Computed properties of Na2Ag2TiS4 (C222)

This crystal was built from K2Ag2TiS4 (C222; itself a constructed crystal) by replacing K by Na.

Method
r2SCAN: meta-GGA DFT (our DFT code), gave the structure
HSE06: hybrid DFT (our DFT code), relaxed for itself
PBEsol: plane-wave DFT (our DFT code), relaxed for itself

Computing times, on virtual CPUs of a shared AMD EPYC server
Method | k-points | One run
r2SCAN (our DFT code) | 5×5×4 | 52 s on 1 CPU
PBEsol (our DFT code) | 5×5×4 | 29 s on 1 CPU
r2SCAN+rVV10 (VASP) | 5×5×4 | not given
HSE06 (our DFT code) | 3×3×3 | 64 s on 1 CPU
HSE12s+SOC (our DFT code) | 3×3×3 | 2.4 min on 4 CPUs
One run is the wall time to compute the 9-atom cell from scratch, at fixed geometry with those k-points, plus any analysis of its bands, orbitals and charges, which differs between methods. Semilocal runs correct the energies, forces and stresses of HSE06 (our DFT code) and HSE12s+SOC (our DFT code) for a coarse k-mesh, and a single run's time leaves them out.

A machine-learned potential finds that this structure, once disturbed, distorts and gains at least 61 meV per atom. The formation energy's elemental references include the S8 molecule. The HSE06 k-mesh is coarse, which can put its gap about 0.05 eV off.

Structure
The crystal is orthorhombic (C222). Its primitive cell in extended XYZ format, in Å:
9
Lattice="2.9069 -6.2972 0 2.9069 6.2972 0 0 0 5.8798" pbc="T T T"
S 4.165 -1.434 4.604
S 1.648 1.434 4.604
S 4.165 1.434 1.276
S 1.648 -1.434 1.276
Na 1.453 3.149 1.195
Na 1.453 -3.149 4.685
Ti 2.907 0 0
Ag 0 0 0
Ag 2.907 0 2.94

Properties
Property | r2SCAN | HSE06 | PBEsol
Band gap (eV) | 1.66 | 2.19 | 1.28
Formation energy (eV/atom) | −1.003 | −0.966 | −0.871
Volume per atom (Å³) | 23.92 | 24.59 | 22.67
Harmonic-mean electron mass (m_e) | 1.308 | 0.628 | 0.599
Harmonic-mean hole mass (m_e) | 0.77 | 0.74 | 0.72
Long-wavelength refractive index | 2.18 | n/a | 2.36

In r2SCAN the gap is indirect; the valence edge is mainly S p and Ag d.

Stability
At 0 K, r2SCAN finds it unstable, with imaginary vibration at the zone centre (down to 49i cm⁻¹).